Relaxed structures from a DFT study of an O vacancy near the interface of amorphous ZrO2 on amorphous Al2O3

They can include metastable forms and reference structures, such as a clean host or a free molecule. Learned potentials proposed many of the starting structures, and made any amorphous part.

A periodic cell (Al52O157Zr40, charge +2), relaxed in HSE06:
249
Lattice="11 0 0 0 11 0 0 0 23.5601" pbc="T T T"
Al 3.271 7.113 0.011
O 0.716 4.486 0.135
Zr 0.021 6.523 0.159
Zr 4.626 2.27 0.418
Zr 1.127 9.442 0.364
O 9.637 3.062 0.505
O 3.71 5.395 0.515
O 7.132 7.29 0.502
O 2.343 0.128 0.557
Zr 8.129 1.828 0.813
Zr 4.489 9.947 0.936
O 10.089 8.246 1.133
Zr 8.065 8.916 1.095
O 1.699 7.542 1.202
O 4.384 7.761 1.327
O 7.446 4.964 1.426
O 8.518 10.973 1.538
O 0.918 1.905 1.661
Zr 5.327 5.764 1.818
O 6.276 9.766 1.813
O 4.334 1.136 2.008
O 5.021 3.708 1.987
O 10.228 5.742 2.055
Zr 0.069 3.754 2.15
O 0.873 9.751 2.42
O 3.429 9.891 2.63
Zr 2.185 0.601 2.724
O 6.987 1.694 2.67
O 1.609 4.332 3.131
Zr 8.356 5.239 3.143
Zr 2.953 7.95 3.085
Zr 10.676 8.053 3.122
O 8.454 8.979 3.186
O 3.92 6.194 3.319
O 6.69 6.565 3.309
Zr 7.318 10.818 3.373
O 9.47 3.469 3.476
Zr 5.143 2.485 3.619
O 1.283 7.068 3.803
O 3.292 1.669 4.121
O 7.019 4.036 4.266
O 9.345 6.852 4.3
O 1.002 0.837 4.436
O 8.827 0.507 4.55
Zr 2.617 5.15 4.626
O 4.402 4.034 4.688
Zr 7.479 7.839 4.723
O 6.194 9.511 4.784
O 3.381 8.519 4.991
O 10.779 9.006 4.973
Zr 8.288 2.532 5.061
O 6.351 1.591 5.213
Zr 10.568 10.94 5.504
O 1.824 3.532 5.68
Zr 2.301 1.558 5.974
Zr 5.795 4.796 6.036
O 7.25 6.285 6.012
Zr 4.53 9.607 6.094
O 10.052 2.074 6.249
O 1.436 6.046 6.167
Zr 10.634 7.237 6.232
O 8.455 8.782 6.218
O 4.064 0.503 6.258
O 10.049 5.24 6.321
O 4.048 5.972 6.463
O 7.676 3.569 6.692
O 1.314 10.96 6.784
O 4.834 3.273 7.207
Zr 0.649 4.222 7.18
O 1.025 8.186 7.448
Zr 5.713 1.448 7.451
O 9.934 10.588 7.514
O 7.797 0.95 7.664
Zr 8.407 5.276 7.684
Zr 2.756 6.929 7.695
Zr 7.929 9.896 7.713
O 5.895 10.226 7.685
O 1.503 2.403 7.916
O 9.513 7.134 7.947
O 3.75 8.778 7.883
O 6.355 5.275 8.078
Zr 9.624 1.722 8.261
O 9.965 3.807 8.458
O 1.526 5.451 8.542
Zr 0.734 9.928 8.499
O 3.992 0.949 8.801
Zr 5.041 4.196 9.091
O 6.127 2.416 9.234
O 0.011 0.762 9.518
O 4.06 6.047 9.472
O 8.401 9.305 9.529
Zr 4.315 10.023 9.546
O 8.515 5.566 9.712
Zr 2.259 1.782 9.757
O 3.169 3.631 9.82
O 2.209 10.437 9.794
Zr 9.497 7.417 10.033
O 8.965 2.184 10.132
O 5.771 8.51 10.143
O 0.051 8.771 10.065
O 2.262 7.43 10.245
Zr 2.103 5.368 10.504
O 5.894 10.971 10.532
O 0.784 3.777 10.664
Zr 9.594 4.06 10.685
Zr 5.668 1.873 11.148
O 5.593 4.013 11.108
O 10.656 6.096 11.148
Zr 4.492 7.262 11.092
Zr 7.266 9.625 11.238
O 3.752 1.53 11.403
O 3.676 9.121 11.414
Zr 10.188 0.863 11.492
Zr 1.56 8.956 11.594
O 1.325 1.468 11.7
O 8.438 7.897 11.659
O 8.205 0.345 11.941
O 8.253 4.439 12.195
O 3.239 5.955 12.196
O 6.178 6.561 12.198
O 10.198 2.721 12.288
Al 6.534 4.826 12.302
O 10.974 10.138 12.3
Al 0.903 3.184 12.367
Al 2.764 1.221 12.886
Al 10.792 6.286 12.933
O 6.478 2.106 12.969
O 1.143 7.48 13.024
O 0.706 4.788 13.226
Al 7.537 7.353 13.16
O 6.904 9.114 13.179
O 2.125 10.484 13.39
O 2.231 2.883 13.535
Al 8.112 1.34 13.552
O 9.113 6.318 13.708
O 4.263 0.647 13.813
O 9.822 0.75 13.848
Al 2.777 6.596 13.829
O 6.625 4.65 14.063
O 3.569 8.204 14.137
Al 0.328 10.689 14.081
Al 8.408 4.558 14.172
Al 5.622 1.532 14.444
Al 3.587 10.028 14.436
O 8.645 2.823 14.477
O 7.03 0.462 14.738
O 4.393 5.889 14.666
Al 1.525 4.073 14.849
O 6.785 7.337 14.921
Al 6.849 9.695 14.865
O 0.841 1.198 15.097
Al 10.215 2.121 15.109
Al 4.913 7.556 15.205
Al 5.407 4.639 15.321
O 1.958 5.822 15.252
O 10.812 9.639 15.399
O 10.824 3.832 15.492
O 5.179 9.502 15.458
O 5.221 2.845 15.565
O 8.226 9.178 15.84
O 3.056 10.796 15.95
O 8.424 5.209 15.991
Al 8.207 7.311 16.11
Al 2.183 1.329 16.229
O 2.386 3.181 16.169
O 9.98 7.076 16.39
O 9.601 1.209 16.505
Al 10.231 5.181 16.62
Al 9.318 10.411 16.559
Al 0.053 8.452 16.683
O 4.346 7.367 16.869
Al 2.236 6.234 16.997
O 5.851 4.891 17.076
Al 4.35 10.311 17.173
Al 5.492 2.43 17.33
O 1.62 7.907 17.332
O 5.277 0.759 17.403
Al 7.637 4.659 17.53
O 0.705 5.482 17.543
O 7.236 2.851 17.557
O 7.365 7.164 17.699
Al 8.48 1.639 17.766
O 10.354 9.687 17.821
O 2.458 1.536 17.936
O 8.025 10.95 17.854
Al 2.521 3.376 17.96
Al 5.628 7.643 18.015
O 9.569 4.371 18.128
O 3.179 5.18 18.078
O 5.546 9.368 18.214
O 2.973 10.062 18.387
O 4.377 3.164 18.585
Al 4.886 4.989 18.63
Al 2.121 8.649 18.864
Al 6.904 10.205 18.944
O 1.16 3.529 19.141
Al 0.138 5.019 19.218
O 9.094 2.045 19.339
O 7.604 5.109 19.279
Al 2.667 0.492 19.434
O 5.334 6.589 19.376
Al 10.684 10.364 19.424
Al 7.983 6.937 19.496
O 0.842 0.618 19.748
O 9.7 6.868 19.72
Al 8.799 3.822 19.785
O 7.595 8.793 19.776
O 0.678 8.976 19.854
O 3.041 7.9 20.138
O 1.096 6.233 20.153
O 6.689 0.398 20.315
Al 0.986 2.29 20.385
O 5.326 4.42 20.43
O 2.737 1.972 20.475
Al 3.956 3.198 20.552
Al 10.997 7.548 20.621
O 9.435 10.768 20.581
Al 8.246 1.27 20.74
O 10.252 4.204 20.738
O 3.757 10.615 20.746
Al 2.666 6.291 20.966
O 7.828 3.036 21.09
Al 5.674 6.063 21.164
O 2.964 4.514 21.313
O 7.261 6.91 21.288
Al 3.943 8.866 21.353
Al 5.254 0.288 21.453
Al 7.21 8.664 21.489
O 5.038 2.224 21.601
Al 6.346 3.456 21.834
O 5.626 9.344 21.799
O 4.285 6.943 21.917
O 0.439 2.381 22.096
O 0.046 8.069 22.343
Al 9.525 10.617 22.319
O 8.464 0.997 22.526
Al 10.334 3.828 22.539
O 6.282 5.056 22.6
O 1.91 6.323 22.62
O 8.384 9.307 22.653
O 9.412 5.503 22.908
O 3.07 8.923 23.001
Al 2.465 4.531 23.071
O 0.038 10.933 23.122
O 5.115 0.381 23.24
O 2.756 2.766 23.422
Al 7.708 5.78 23.353
Al 1.278 1.516 23.473
O 6.57 2.688 23.509

A periodic cell (Al52O157Zr40, charge +1, net moment 1 μB), relaxed in HSE06:
249
Lattice="11 0 0 0 11 0 0 0 23.5601" pbc="T T T"
Al 3.295 7.121 0.019
O 0.73 4.495 0.139
Zr 0.042 6.537 0.162
Zr 4.633 2.266 0.423
Zr 1.14 9.457 0.383
O 9.643 3.069 0.506
O 3.736 5.398 0.512
O 7.18 7.273 0.501
O 2.348 0.143 0.563
Zr 8.136 1.834 0.81
Zr 4.507 9.958 0.957
O 10.126 8.264 1.123
Zr 8.091 8.906 1.086
O 1.721 7.553 1.191
O 4.408 7.757 1.343
O 7.455 4.952 1.485
O 8.564 10.976 1.49
O 0.919 1.918 1.672
O 6.31 9.774 1.768
Zr 5.332 5.75 1.856
O 4.353 1.119 2.005
O 5.024 3.693 1.991
O 10.238 5.771 2.067
Zr 0.063 3.772 2.166
O 0.872 9.777 2.41
O 3.426 9.886 2.636
Zr 2.187 0.602 2.739
O 7.014 1.698 2.659
O 1.606 4.324 3.141
Zr 2.989 7.936 3.102
Zr 10.688 8.036 3.124
Zr 8.354 5.275 3.221
O 8.466 8.971 3.178
O 3.929 6.159 3.321
O 6.687 6.591 3.341
Zr 7.385 10.815 3.347
O 9.487 3.501 3.511
Zr 5.163 2.465 3.63
O 1.318 7.061 3.775
O 3.32 1.645 4.133
O 7.029 4.033 4.281
O 9.363 6.868 4.319
O 1.033 0.826 4.463
O 8.865 0.528 4.556
Zr 2.618 5.137 4.648
O 4.414 4.017 4.682
O 6.242 9.668 4.688
Zr 7.412 7.885 4.798
O 10.857 9.01 4.941
O 3.478 8.456 4.994
Zr 8.304 2.536 5.084
O 6.365 1.628 5.229
Zr 10.592 10.917 5.512
O 1.849 3.506 5.688
Zr 2.362 1.525 6.009
Zr 5.786 4.797 6.039
O 7.314 6.204 5.99
O 1.401 6.035 6.147
Zr 4.654 9.51 6.112
Zr 10.542 7.254 6.235
O 8.619 8.757 6.162
O 4.123 0.47 6.283
O 10.069 2.097 6.275
O 10.023 5.233 6.334
O 4.01 5.928 6.454
O 7.665 3.526 6.733
O 1.323 10.954 6.807
O 4.811 3.267 7.207
Zr 0.63 4.2 7.156
Zr 5.719 1.438 7.418
O 0.978 8.173 7.445
O 9.926 10.567 7.515
O 7.797 0.896 7.615
Zr 8.386 5.246 7.694
Zr 2.719 6.921 7.671
Zr 7.885 9.829 7.664
O 5.862 10.29 7.809
O 1.515 2.399 7.921
O 3.729 8.746 7.905
O 9.455 7.122 7.966
O 6.328 5.277 8.074
Zr 9.591 1.696 8.256
O 9.957 3.791 8.471
O 1.503 5.434 8.529
Zr 0.715 9.914 8.497
O 3.945 0.963 8.828
Zr 5.017 4.182 9.078
O 6.111 2.4 9.232
O 10.995 0.757 9.518
O 4.035 6.038 9.463
O 8.359 9.3 9.497
Zr 4.296 10.024 9.525
O 8.488 5.547 9.727
Zr 2.244 1.778 9.756
O 3.152 3.634 9.826
O 2.184 10.417 9.813
Zr 9.469 7.408 10.033
O 8.942 2.171 10.132
O 5.761 8.505 10.149
O 0.016 8.767 10.07
O 2.224 7.419 10.237
Zr 2.087 5.364 10.487
O 5.835 10.961 10.603
O 0.764 3.778 10.673
Zr 9.58 4.048 10.677
Zr 5.639 1.879 11.143
O 5.583 4.021 11.099
O 10.632 6.094 11.148
Zr 4.478 7.253 11.072
Zr 7.243 9.628 11.223
O 3.725 1.565 11.423
O 3.655 9.097 11.413
Zr 10.181 0.854 11.484
Zr 1.548 8.948 11.576
O 1.3 1.465 11.715
O 8.415 7.901 11.653
O 8.201 0.337 11.94
O 8.244 4.44 12.204
O 3.22 5.959 12.193
O 6.161 6.56 12.199
O 10.175 2.712 12.287
Al 6.523 4.826 12.296
O 10.963 10.132 12.305
Al 0.879 3.184 12.371
Al 2.743 1.228 12.893
Al 10.773 6.288 12.929
O 6.472 2.109 12.961
O 1.128 7.476 13.029
O 0.673 4.786 13.236
Al 7.516 7.359 13.153
O 6.889 9.117 13.175
O 2.116 10.488 13.395
Al 8.106 1.342 13.542
O 2.211 2.893 13.539
O 9.094 6.331 13.71
O 4.249 0.655 13.82
Al 2.756 6.606 13.82
O 9.812 0.746 13.857
O 6.61 4.648 14.061
O 3.552 8.208 14.149
Al 0.322 10.687 14.076
Al 8.395 4.558 14.161
Al 5.617 1.538 14.432
Al 3.575 10.033 14.437
O 8.636 2.824 14.478
O 7.021 0.467 14.734
O 4.38 5.891 14.667
Al 1.512 4.077 14.848
O 6.77 7.339 14.919
Al 6.84 9.699 14.857
O 0.838 1.199 15.093
Al 10.209 2.122 15.105
Al 4.9 7.557 15.201
Al 5.394 4.64 15.319
O 1.946 5.825 15.251
O 10.809 9.641 15.402
O 10.817 3.829 15.5
O 5.172 9.508 15.459
O 5.213 2.842 15.566
O 8.222 9.18 15.829
O 8.418 5.213 15.985
O 3.051 10.8 15.954
Al 8.201 7.311 16.096
Al 2.177 1.334 16.228
O 2.379 3.186 16.17
O 9.975 7.079 16.389
O 9.608 1.213 16.506
Al 10.225 5.182 16.618
Al 9.315 10.415 16.55
Al 0.047 8.455 16.687
O 4.336 7.373 16.866
Al 2.231 6.237 16.993
O 5.846 4.894 17.071
Al 4.347 10.311 17.172
Al 5.488 2.428 17.331
O 1.615 7.911 17.335
O 5.271 0.758 17.421
O 7.232 2.853 17.55
Al 7.632 4.66 17.522
O 0.698 5.489 17.543
O 7.361 7.167 17.689
Al 8.483 1.647 17.758
O 10.346 9.694 17.82
O 8.017 10.963 17.83
O 2.458 1.54 17.935
Al 2.516 3.38 17.961
Al 5.623 7.641 18.008
O 9.564 4.367 18.119
O 3.175 5.179 18.069
O 5.546 9.365 18.212
O 2.971 10.064 18.387
O 4.379 3.17 18.586
Al 4.882 4.99 18.628
Al 2.123 8.651 18.868
Al 6.903 10.218 18.927
O 1.154 3.536 19.14
Al 0.133 5.033 19.221
O 9.101 2.048 19.329
O 7.604 5.115 19.267
Al 2.671 0.497 19.434
O 5.316 6.589 19.364
Al 10.685 10.37 19.424
Al 7.999 6.947 19.476
O 0.846 0.622 19.748
O 9.723 6.845 19.69
O 7.641 8.822 19.742
Al 8.799 3.827 19.778
O 0.673 8.976 19.847
O 3.043 7.912 20.148
O 1.112 6.234 20.153
O 6.694 0.409 20.299
Al 0.988 2.296 20.387
O 5.329 4.428 20.435
O 2.739 1.982 20.469
Al 3.961 3.204 20.557
Al 0.003 7.542 20.614
O 9.443 10.782 20.583
Al 8.25 1.275 20.731
O 10.25 4.209 20.737
O 3.759 10.625 20.742
Al 2.682 6.299 20.973
O 7.822 3.037 21.069
Al 5.699 6.074 21.159
O 7.263 6.941 21.223
O 2.97 4.518 21.316
Al 5.262 0.292 21.446
Al 3.957 8.875 21.356
Al 7.235 8.684 21.453
O 5.046 2.228 21.595
Al 6.354 3.464 21.831
O 5.647 9.357 21.755
O 4.305 6.948 21.915
O 0.448 2.392 22.099
O 0.044 8.053 22.329
Al 9.529 10.633 22.326
O 8.466 1.013 22.513
Al 10.348 3.839 22.545
O 6.338 5.069 22.585
O 1.933 6.331 22.625
O 8.395 9.312 22.636
O 9.426 5.496 22.921
O 3.103 8.933 23.01
Al 2.48 4.539 23.08
O 0.052 10.939 23.11
O 5.115 0.38 23.23
O 2.765 2.773 23.426
Al 7.74 5.733 23.428
Al 1.282 1.526 23.486
O 6.572 2.699 23.503

A periodic cell (Al52O157Zr40), relaxed in HSE06:
249
Lattice="11 0 0 0 11 0 0 0 23.5601" pbc="T T T"
O 0.735 4.495 0.132
Zr 0.057 6.539 0.146
Al 3.309 7.122 0.052
Zr 4.632 2.248 0.439
Zr 1.141 9.46 0.384
O 9.639 3.075 0.506
O 3.752 5.395 0.527
O 7.192 7.26 0.487
O 2.338 0.149 0.569
Zr 8.135 1.835 0.815
Zr 4.507 9.973 0.998
O 10.133 8.248 1.096
Zr 8.108 8.884 1.089
O 1.694 7.561 1.205
O 4.419 7.746 1.384
O 8.578 10.973 1.445
O 7.471 4.951 1.53
O 0.888 1.919 1.669
O 6.327 9.77 1.734
Zr 5.364 5.731 1.882
O 4.389 1.076 2.005
O 5.027 3.662 2.006
O 10.284 5.808 2.08
Zr 0.044 3.784 2.173
O 0.814 9.805 2.371
O 7.039 1.699 2.659
O 3.38 9.87 2.655
Zr 2.11 0.571 2.751
O 1.616 4.287 3.124
Zr 10.779 7.949 3.075
Zr 3.105 7.908 3.187
O 8.5 8.984 3.167
Zr 8.331 5.321 3.306
O 6.709 6.646 3.341
Zr 7.428 10.803 3.323
O 3.999 6.095 3.353
O 9.493 3.533 3.538
Zr 5.151 2.417 3.642
O 1.436 6.995 3.751
O 3.277 1.601 4.116
O 7.021 4.037 4.282
O 9.441 6.88 4.323
O 0.972 0.761 4.47
O 8.885 0.539 4.564
Zr 2.618 5.095 4.642
O 6.221 9.723 4.587
O 4.405 3.953 4.699
Zr 7.445 7.96 4.871
O 0.04 8.933 4.877
O 3.619 8.381 5.05
Zr 8.324 2.531 5.094
O 6.362 1.65 5.242
Zr 10.543 10.754 5.522
O 1.827 3.473 5.678
O 7.375 6.178 5.919
Zr 2.327 1.473 5.991
Zr 5.794 4.789 6.02
O 8.82 8.915 6.032
O 1.409 6.018 6.129
Zr 10.56 7.256 6.219
Zr 4.791 9.508 6.159
O 4.128 0.486 6.306
O 10.058 2.149 6.302
O 10.033 5.24 6.349
O 4.01 5.893 6.441
O 7.656 3.535 6.735
O 1.301 10.904 6.795
O 4.822 3.295 7.218
Zr 0.624 4.178 7.153
Zr 5.714 1.458 7.411
O 0.978 8.163 7.458
O 9.928 10.57 7.547
O 7.783 0.874 7.566
Zr 2.739 6.924 7.634
Zr 7.841 9.779 7.617
Zr 8.387 5.26 7.677
O 1.518 2.379 7.918
O 9.391 7.178 7.923
O 3.738 8.734 7.927
O 5.825 10.351 7.891
O 6.327 5.316 8.04
Zr 9.564 1.677 8.239
O 9.953 3.798 8.482
O 1.501 5.445 8.515
Zr 0.706 9.914 8.506
O 3.936 0.994 8.877
Zr 5.025 4.215 9.064
O 6.118 2.422 9.232
O 10.994 0.769 9.526
O 4.024 6.061 9.452
O 8.322 9.281 9.488
Zr 4.286 10.041 9.523
O 8.483 5.561 9.711
Zr 2.233 1.794 9.762
O 3.158 3.652 9.806
O 2.174 10.422 9.823
Zr 9.439 7.427 10.011
O 8.933 2.172 10.124
O 0.001 8.765 10.075
O 5.742 8.515 10.168
O 2.214 7.425 10.277
Zr 2.085 5.368 10.466
O 0.771 3.779 10.674
Zr 9.574 4.054 10.658
O 5.799 10.967 10.663
Zr 5.606 1.899 11.126
O 5.572 4.048 11.092
O 10.612 6.098 11.139
Zr 4.45 7.271 11.077
Zr 7.233 9.635 11.209
O 3.638 9.11 11.436
Zr 10.174 0.863 11.471
O 3.697 1.613 11.45
Zr 1.536 8.955 11.58
O 1.279 1.47 11.735
O 8.408 7.904 11.651
O 8.204 0.338 11.938
O 8.231 4.456 12.194
O 3.209 5.951 12.199
O 6.144 6.575 12.206
O 10.157 2.725 12.278
Al 6.511 4.845 12.289
O 10.947 10.136 12.309
Al 0.862 3.195 12.375
Al 2.722 1.24 12.906
O 6.459 2.113 12.946
Al 10.757 6.295 12.915
O 1.113 7.478 13.04
Al 7.505 7.371 13.147
O 0.645 4.791 13.246
O 6.888 9.124 13.176
O 2.101 10.494 13.404
Al 8.097 1.35 13.526
O 2.189 2.906 13.551
O 9.08 6.341 13.711
O 4.228 0.667 13.834
Al 2.737 6.609 13.816
O 9.801 0.756 13.863
Al 8.385 4.566 14.144
O 6.6 4.654 14.056
Al 0.307 10.693 14.072
O 3.537 8.211 14.158
Al 5.608 1.547 14.419
Al 3.56 10.037 14.437
O 8.626 2.834 14.471
O 7.011 0.478 14.727
O 4.368 5.895 14.675
Al 1.498 4.081 14.852
O 6.758 7.342 14.921
Al 6.833 9.709 14.851
O 0.829 1.202 15.098
Al 10.197 2.126 15.103
Al 4.891 7.561 15.201
Al 5.388 4.646 15.315
O 1.936 5.826 15.255
O 10.8 9.647 15.404
O 10.809 3.828 15.511
O 5.165 9.515 15.457
O 5.208 2.849 15.559
O 8.214 9.185 15.824
O 8.411 5.219 15.98
O 3.036 10.792 15.961
Al 8.195 7.312 16.087
Al 2.17 1.333 16.23
O 2.37 3.186 16.175
O 9.968 7.085 16.391
O 9.601 1.218 16.505
Al 9.309 10.42 16.544
Al 10.216 5.184 16.619
Al 0.042 8.46 16.689
O 4.332 7.385 16.869
Al 2.219 6.236 16.994
O 5.84 4.897 17.069
Al 4.346 10.308 17.167
Al 5.48 2.432 17.323
O 1.611 7.913 17.338
O 5.257 0.764 17.409
O 7.223 2.854 17.544
Al 7.626 4.659 17.516
O 0.687 5.495 17.548
O 7.359 7.17 17.686
Al 8.476 1.65 17.755
O 10.338 9.701 17.82
O 8.007 10.967 17.822
O 2.453 1.539 17.938
Al 2.512 3.379 17.965
Al 5.622 7.643 18.009
O 9.555 4.361 18.113
O 3.169 5.18 18.066
O 5.552 9.369 18.212
O 2.977 10.062 18.391
O 4.377 3.173 18.585
Al 4.877 4.993 18.628
Al 2.129 8.65 18.871
Al 6.912 10.214 18.929
O 1.148 3.539 19.142
Al 0.125 5.039 19.228
O 9.098 2.048 19.324
O 7.599 5.115 19.258
Al 2.671 0.495 19.439
O 5.307 6.589 19.361
Al 10.681 10.372 19.427
Al 8.008 6.946 19.464
O 0.847 0.621 19.75
O 9.738 6.823 19.67
O 7.672 8.827 19.731
Al 8.793 3.827 19.774
O 0.669 8.973 19.833
O 1.122 6.226 20.164
O 3.039 7.915 20.163
O 6.692 0.413 20.289
Al 0.988 2.297 20.388
O 5.327 4.432 20.441
O 2.739 1.986 20.465
Al 3.962 3.206 20.565
Al 0.008 7.537 20.602
O 9.442 10.788 20.584
Al 8.247 1.277 20.727
O 10.242 4.208 20.736
O 3.749 10.624 20.75
Al 2.692 6.3 20.991
O 7.811 3.036 21.056
Al 5.711 6.074 21.163
O 7.266 6.945 21.193
O 2.972 4.516 21.33
Al 5.261 0.285 21.443
Al 7.249 8.682 21.443
Al 3.964 8.872 21.371
O 5.048 2.223 21.591
O 5.659 9.358 21.716
Al 6.353 3.46 21.838
O 4.319 6.947 21.922
O 0.449 2.394 22.098
O 0.049 8.043 22.306
Al 9.52 10.64 22.333
O 8.46 1.024 22.504
Al 10.351 3.839 22.549
O 6.366 5.068 22.585
O 1.955 6.337 22.642
O 8.4 9.308 22.63
O 9.43 5.485 22.927
O 3.13 8.928 23.034
Al 2.492 4.537 23.099
O 0.056 10.94 23.09
O 5.099 0.365 23.223
O 2.766 2.769 23.438
Al 1.274 1.526 23.492
O 6.566 2.695 23.504
Al 7.757 5.705 23.47

A periodic cell (Al52O157Zr40), relaxed in HSE06:
249
Lattice="11 0 0 0 11 0 0 0 23.5601" pbc="T T T"
O 0.727 4.52 0.124
Zr 0.016 6.543 0.206
Zr 1.129 9.486 0.317
Zr 4.628 2.233 0.444
O 2.316 0.152 0.506
O 9.618 3.073 0.521
O 3.869 5.367 0.497
O 6.98 7.22 0.475
Zr 8.104 1.802 0.788
O 9.842 8.126 1.041
Zr 7.924 8.88 1.037
Zr 4.417 10.006 1.052
O 1.338 7.663 1.443
O 8.493 10.931 1.367
O 7.435 4.964 1.539
O 4.316 7.729 1.452
O 0.875 1.938 1.642
O 6.217 9.781 1.782
Zr 5.389 5.721 1.938
O 4.297 1.021 1.994
O 4.997 3.62 2.048
O 10.201 5.718 2.064
Zr 0.017 3.785 2.175
O 0.56 9.979 2.237
O 6.917 1.626 2.538
O 3.152 9.802 2.642
Zr 2.016 0.591 2.758
Zr 10.637 8.215 2.943
O 1.632 4.314 3.086
O 8.465 9.007 3.098
Zr 2.982 7.852 3.247
Zr 8.364 5.369 3.294
O 6.703 6.683 3.34
O 3.93 6.059 3.375
Zr 7.417 10.807 3.387
Zr 5.166 2.312 3.62
O 9.533 3.598 3.594
O 1.192 7.124 3.938
O 3.262 1.584 4.109
O 9.009 0.727 4.248
O 7.042 4.032 4.23
O 9.439 6.965 4.311
O 0.963 0.736 4.472
O 6.09 9.649 4.495
Zr 2.75 4.842 4.627
O 4.488 3.845 4.751
Zr 7.479 8.008 4.848
O 10.935 9.067 4.84
Zr 8.354 2.559 5.049
O 6.486 1.541 5.133
O 3.519 8.337 5.079
Zr 10.368 10.856 5.548
O 1.761 3.356 5.659
O 8.534 9.555 5.736
Zr 0.144 7.172 5.77
O 7.422 6.193 5.863
Zr 2.332 1.385 5.99
Zr 5.917 4.747 6.03
O 1.713 5.876 6.091
Zr 4.809 9.46 6.119
O 4.185 0.441 6.284
O 10.024 1.971 6.295
O 10.244 5.478 6.512
O 4.212 5.852 6.501
O 7.812 3.64 6.673
O 1.304 10.852 6.782
O 4.97 3.226 7.215
Zr 0.721 4.144 7.243
O 1.057 8.051 7.371
Zr 5.75 1.347 7.488
O 7.779 0.82 7.646
Zr 8.455 5.452 7.606
O 9.946 10.473 7.59
Zr 2.92 6.86 7.665
Zr 7.885 9.591 7.66
O 1.617 2.341 7.92
O 3.773 8.69 7.931
O 5.864 10.229 7.885
O 8.868 7.588 7.953
O 6.427 5.281 8.056
Zr 9.543 1.618 8.277
O 10.055 3.726 8.442
Zr 0.736 9.841 8.442
O 1.605 5.428 8.517
O 3.992 0.935 8.862
Zr 5.107 4.175 9.051
O 6.151 2.367 9.272
O 0.027 0.743 9.521
O 4.109 6.031 9.453
Zr 4.32 9.995 9.526
O 8.644 5.602 9.619
O 8.463 9.526 9.675
Zr 2.272 1.74 9.77
O 3.224 3.614 9.786
O 2.2 10.386 9.796
Zr 9.406 7.531 9.997
O 0.079 8.699 10.036
O 8.962 2.188 10.134
O 5.801 8.494 10.165
O 2.303 7.394 10.278
Zr 2.17 5.335 10.48
Zr 9.636 4.083 10.63
O 0.826 3.782 10.671
O 5.785 10.954 10.688
O 5.617 4.034 11.089
O 10.617 6.111 11.132
Zr 4.502 7.263 11.087
Zr 5.632 1.885 11.165
Zr 7.259 9.683 11.249
O 3.677 9.096 11.441
Zr 10.179 0.861 11.46
O 3.711 1.596 11.45
O 8.387 7.893 11.65
Zr 1.567 8.939 11.554
O 1.296 1.457 11.735
O 8.188 0.408 11.974
O 8.265 4.475 12.165
O 3.251 5.926 12.206
O 6.161 6.562 12.227
O 10.19 2.731 12.263
Al 6.543 4.832 12.294
O 10.96 10.121 12.287
Al 0.888 3.19 12.372
Al 2.735 1.232 12.91
Al 10.778 6.295 12.89
O 6.461 2.142 12.986
O 1.149 7.471 13.026
O 0.671 4.791 13.245
Al 7.519 7.372 13.159
O 6.931 9.127 13.216
O 2.116 10.486 13.404
Al 8.111 1.372 13.548
O 2.215 2.905 13.548
O 9.103 6.348 13.717
O 4.245 0.66 13.836
Al 2.752 6.604 13.812
O 9.819 0.757 13.861
O 6.63 4.647 14.06
Al 8.417 4.582 14.141
Al 0.318 10.687 14.055
O 3.557 8.205 14.155
Al 5.614 1.546 14.438
Al 3.575 10.032 14.44
O 8.662 2.85 14.468
O 4.381 5.88 14.671
O 7.026 0.492 14.754
Al 1.514 4.089 14.848
O 6.765 7.325 14.931
Al 6.845 9.723 14.875
O 0.849 1.204 15.082
Al 10.227 2.132 15.096
Al 4.903 7.548 15.196
Al 5.407 4.637 15.312
O 1.946 5.835 15.262
O 10.809 9.653 15.4
O 10.831 3.838 15.522
O 5.173 9.516 15.465
O 5.216 2.84 15.581
O 8.222 9.183 15.842
O 8.426 5.224 15.984
O 3.051 10.802 15.965
Al 8.208 7.307 16.08
Al 2.174 1.341 16.226
O 2.377 3.191 16.174
O 9.978 7.092 16.394
O 9.626 1.229 16.499
Al 9.321 10.43 16.539
Al 10.23 5.193 16.629
Al 0.047 8.469 16.689
O 4.322 7.37 16.858
Al 2.228 6.253 16.998
O 5.84 4.9 17.068
Al 4.337 10.311 17.178
Al 5.486 2.425 17.343
O 1.615 7.929 17.349
O 5.275 0.75 17.459
Al 7.624 4.682 17.521
O 7.231 2.866 17.56
O 0.686 5.53 17.577
Al 8.498 1.669 17.743
O 7.364 7.149 17.674
O 10.345 9.711 17.819
O 8.01 10.992 17.801
O 2.425 1.544 17.939
Al 2.497 3.386 17.966
Al 5.623 7.628 17.988
O 9.552 4.379 18.122
O 3.153 5.185 18.074
O 5.533 9.351 18.198
O 2.966 10.074 18.408
O 4.356 3.167 18.569
Al 4.856 4.984 18.615
Al 2.113 8.665 18.886
Al 6.88 10.246 18.88
O 1.129 3.562 19.145
O 9.131 2.042 19.316
Al 0.108 5.068 19.252
O 7.597 5.128 19.271
O 5.296 6.583 19.339
Al 2.639 0.517 19.443
Al 8.023 6.964 19.443
Al 10.661 10.378 19.431
O 9.75 6.837 19.679
O 7.668 8.853 19.665
O 0.818 0.634 19.756
Al 8.782 3.821 19.768
O 0.654 8.983 19.852
O 3.008 7.921 20.19
O 6.668 0.418 20.266
O 1.091 6.22 20.264
Al 0.943 2.317 20.385
O 5.287 4.425 20.415
O 2.699 2.012 20.466
Al 3.921 3.225 20.584
Al 10.996 7.559 20.645
O 9.414 10.769 20.584
Al 8.235 1.264 20.694
O 10.216 4.205 20.749
O 3.701 10.653 20.768
O 7.768 3.006 20.998
Al 2.673 6.317 21.045
Al 5.753 6.059 21.101
O 7.269 6.984 21.15
Al 5.24 0.296 21.44
O 2.949 4.544 21.373
Al 7.22 8.717 21.362
Al 3.943 8.913 21.353
O 5.011 2.223 21.593
O 5.635 9.38 21.649
Al 6.337 3.441 21.813
O 4.372 6.944 21.884
O 0.431 2.41 22.104
Al 9.466 10.627 22.341
O 0.082 8.075 22.352
O 8.431 1.032 22.474
O 6.414 5.055 22.5
Al 10.329 3.854 22.564
O 8.325 9.303 22.598
O 2.027 6.407 22.774
O 9.398 5.503 22.937
Al 2.504 4.557 23.144
O 3.156 8.894 23.054
O 0.022 10.934 23.053
O 5.079 0.344 23.228
Al 1.272 1.549 23.473
O 6.542 2.706 23.486
O 2.768 2.786 23.454
Al 7.717 5.716 23.473
Al 3.544 7.088 23.517
